Relaxed crystal structures

KSrP (Pnma), relaxed in r2SCAN+rVV10:
{"group": "Pnma", "cell": {"a": 8.366, "b": 5.084, "c": 8.841}, "sites": [["K", "4c", 0.0147, 0.25, 0.1738], ["Sr", "4c", 0.1538, 0.25, 0.5862], ["P", "4c", 0.2887, 0.25, 0.9038]]}

KCaP (Pnma), relaxed in r2SCAN+rVV10:
{"group": "Pnma", "cell": {"a": 8.334, "b": 4.859, "c": 8.302}, "sites": [["K", "4c", 0.0129, 0.25, 0.1667], ["Ca", "4c", 0.1475, 0.25, 0.582], ["P", "4c", 0.3007, 0.25, 0.8963]]}
